Relaxed surfaces of Zr3N5Mg2 (I4/mmm)

Miller indices refer to the conventional cell with roughly a = 3.2 Å, c = 22.3 Å. A slab's termination, or an adsorbate's site, needn't be the most stable one. Unless it was free, the lattice is the bulk crystal's, which may come from another functional.

A (001) slab (2 Mg, 5 N and 3 Zr atoms), relaxed in PBEsol:
10
Lattice="3.1825 0 0 0 3.1825 0 0 0 23.9372" pbc="T T F"
N 0 0 7.515
Zr 1.591 1.591 7.695
N 1.591 1.591 9.725
Mg 0 0 9.785
N 0 0 11.969
Zr 1.591 1.591 11.969
Mg 0 0 14.153
N 1.591 1.591 14.213
Zr 1.591 1.591 16.242
N 0 0 16.422

A (110) slab (10 Mg, 25 N and 15 Zr atoms), relaxed in PBEsol:
50
Lattice="4.5008 0 0 -2.2504 11.1733 0 0 0 24.0015" pbc="T T F"
N 0 2.232 7.442
N 2.25 8.942 7.442
N 2.25 4.516 7.532
N 0 6.657 7.532
Zr 0 0 7.573
N 2.25 0 7.556
Mg 2.25 2.19 7.569
Zr 0 4.363 7.583
Zr 2.25 6.811 7.583
Mg 0 8.983 7.569
N 0 0 9.693
N 0 4.445 9.709
N 2.25 6.729 9.709
Zr 2.25 0 9.766
Mg 0 2.193 9.768
N 2.25 2.228 9.776
Zr 2.25 4.325 9.771
Zr 0 6.849 9.771
N 0 8.945 9.776
Mg 2.25 8.98 9.768
Zr 0 0 12.001
N 2.25 0 12.001
N 0 2.224 12.001
Mg 2.25 2.189 12.001
Zr 0 4.343 12.001
N 2.25 4.482 12.001
N 0 6.692 12.001
Zr 2.25 6.83 12.001
N 2.25 8.949 12.001
Mg 0 8.984 12.001
Zr 2.25 0 14.236
Mg 0 2.193 14.233
N 2.25 2.228 14.226
Zr 2.25 4.325 14.23
Zr 0 6.849 14.23
N 0 8.945 14.226
Mg 2.25 8.98 14.233
N 0 0 14.309
N 0 4.445 14.293
N 2.25 6.729 14.293
Zr 0 0 16.429
N 2.25 0 16.445
Mg 2.25 2.19 16.433
Zr 0 4.363 16.418
Zr 2.25 6.811 16.418
Mg 0 8.983 16.433
N 2.25 4.516 16.469
N 0 6.657 16.469
N 0 2.232 16.56
N 2.25 8.942 16.56
